Relaxed structures: Fm-3m KI(100) on P-421m AgYTe2(100)

4 cells of KI(100) on 3 of AgYTe2(100), with [001] along [010]; the film is strained by +1.6% and −0.9% in the plane and +0.2% along its normal. The learned potential PET-MAD placed the film on the substrate, for up to three pairs of terminations. DFT then relaxed up to 6 Å on each side of the interface, with the rest of the substrate held and the rest of the film rigid, and the same atoms of each slab alone.

The interface (21 Ag, 24 I, 24 K, 42 Te and 21 Y atoms), relaxed in r2SCAN+rVV10:
132
Lattice="0 7.1244 0 -13.9011 0 0 0 0 60.48" pbc="T T F"
Te -10.379 2.335 7.44
Te -5.745 2.335 7.44
Te -1.112 2.335 7.44
Y -12.708 3.375 9.032
Y -8.074 3.375 9.032
Y -3.441 3.375 9.032
Ag -10.1 0.658 9.56
Ag -5.466 0.658 9.56
Ag -0.832 0.658 9.56
Te -10.389 5.102 10.375
Te -5.755 5.102 10.375
Te -1.122 5.102 10.375
Te -12.605 1.523 11.333
Te -7.971 1.523 11.333
Te -3.338 1.523 11.333
Ag -9.312 3.663 12.691
Ag -4.678 3.663 12.691
Ag -0.044 3.663 12.691
Y -10.242 7.074 12.69
Y -5.608 7.074 12.69
Y -0.974 7.074 12.69
Te -12.577 5.682 14.118
Te -7.944 5.682 14.118
Te -3.31 5.682 14.118
Te -10.591 2.12 14.796
Te -5.958 2.12 14.796
Te -1.324 2.12 14.796
Ag -9.267 0 16.238
Ag -4.634 0 16.238
Ag 0 0 16.238
Y -12.964 3.562 16.238
Y -8.33 3.562 16.238
Y -3.696 3.562 16.238
Te -10.591 5.004 17.68
Te -5.958 5.004 17.68
Te -1.324 5.004 17.68
Te -12.577 1.442 18.358
Te -7.944 1.442 18.358
Te -3.31 1.442 18.358
Y -10.205 0 19.8
Y -5.571 0 19.8
Y -0.937 0 19.8
Ag -9.267 3.562 19.8
Ag -4.634 3.562 19.8
Ag 0 3.562 19.8
Te -12.577 5.682 21.242
Te -7.944 5.682 21.242
Te -3.31 5.682 21.242
Te -10.591 2.12 21.921
Te -5.958 2.12 21.921
Te -1.324 2.12 21.921
Ag -9.267 0 23.363
Ag -4.634 0 23.363
Ag 0 0 23.363
Y -12.964 3.562 23.363
Y -8.33 3.562 23.363
Y -3.696 3.562 23.363
Te -10.591 5.004 24.805
Te -5.958 5.004 24.805
Te -1.324 5.004 24.805
Te -12.577 1.442 25.483
Te -7.944 1.442 25.483
Te -3.31 1.442 25.483
Y -5.587 0.04 26.914
Y -0.972 0.04 26.918
Y -10.232 0.052 26.902
Ag -9.327 3.448 26.941
Ag -0.066 3.443 26.948
Ag -4.688 3.45 26.958
Te -12.601 5.581 28.245
Te -7.966 5.585 28.245
Te -3.339 5.57 28.299
Te -10.419 2.022 29.248
Te -5.79 1.996 29.26
Te -1.142 2.002 29.263
Ag -10.08 6.478 30.042
Ag -5.505 6.436 30.063
Ag -0.774 6.469 30.079
Y -3.46 3.701 30.622
Y -12.714 3.759 30.569
Y -8.1 3.756 30.566
Te -5.771 4.779 32.187
Te -1.114 4.8 32.182
Te -10.388 4.851 32.171
I -3.349 2.812 35.24
K -3.346 6.389 35.357
I -10.297 2.828 35.536
K -10.296 6.432 35.543
K -13.773 3.068 35.558
K -6.823 3.062 35.571
I -13.745 6.65 35.574
I -6.845 6.649 35.594
K -3.346 2.884 38.91
I -3.345 6.448 38.926
K -10.297 2.899 39.011
I -13.783 2.97 39.017
I -6.81 2.968 39.024
K -13.773 6.531 39.018
I -10.297 6.46 39.028
K -6.819 6.529 39.028
K -13.773 2.93 42.499
I -10.298 2.93 42.499
K -6.822 2.93 42.499
I -3.347 2.93 42.499
I -13.773 6.492 42.499
K -10.298 6.492 42.499
I -6.822 6.492 42.499
K -3.347 6.492 42.499
I -13.773 2.93 46.013
K -10.298 2.93 46.013
I -6.822 2.93 46.013
K -3.347 2.93 46.013
K -13.773 6.492 46.013
I -10.298 6.492 46.013
K -6.822 6.492 46.013
I -3.347 6.492 46.013
K -13.766 2.936 49.526
I -10.292 2.936 49.501
K -6.815 2.936 49.526
I -3.341 2.936 49.501
I -13.767 6.498 49.501
K -10.29 6.499 49.526
I -6.816 6.498 49.501
K -3.34 6.499 49.526
I -13.771 2.938 53.035
K -10.295 2.935 52.971
I -6.821 2.938 53.035
K -3.344 2.935 52.971
K -13.77 6.497 52.971
I -10.296 6.5 53.035
K -6.819 6.497 52.971
I -3.345 6.5 53.035

The strained slab of Fm-3m KI(100) alone (24 I and 24 K atoms), relaxed in r2SCAN+rVV10:
48
Lattice="0 7.1244 0 -13.9011 0 0 0 0 30.72" pbc="T T F"
K -13.771 2.935 6.646
I -10.297 2.938 6.581
K -6.821 2.935 6.646
I -3.347 2.938 6.581
I -13.772 6.5 6.581
K -10.296 6.497 6.646
I -6.822 6.5 6.581
K -3.345 6.497 6.646
I -13.773 2.933 10.115
K -10.297 2.931 10.09
I -6.823 2.933 10.115
K -3.346 2.931 10.09
K -13.772 6.493 10.09
I -10.298 6.495 10.115
K -6.822 6.493 10.09
I -3.347 6.495 10.115
K -13.774 2.929 13.603
I -10.299 2.929 13.603
K -6.823 2.929 13.603
I -3.348 2.929 13.603
I -13.774 6.491 13.603
K -10.299 6.491 13.603
I -6.823 6.491 13.603
K -3.348 6.491 13.603
I -13.774 2.929 17.116
K -10.299 2.929 17.116
I -6.823 2.929 17.116
K -3.348 2.929 17.116
K -13.774 6.491 17.116
I -10.299 6.491 17.116
K -6.823 6.491 17.116
I -3.348 6.491 17.116
K -13.767 2.935 20.63
I -10.293 2.935 20.604
K -6.816 2.935 20.63
I -3.342 2.935 20.604
I -13.768 6.497 20.604
K -10.291 6.497 20.63
I -6.817 6.497 20.604
K -3.341 6.497 20.63
I -13.772 2.937 24.139
K -10.296 2.934 24.075
I -6.822 2.937 24.139
K -3.345 2.934 24.075
K -13.771 6.496 24.075
I -10.297 6.499 24.139
K -6.821 6.496 24.075
I -3.346 6.499 24.139
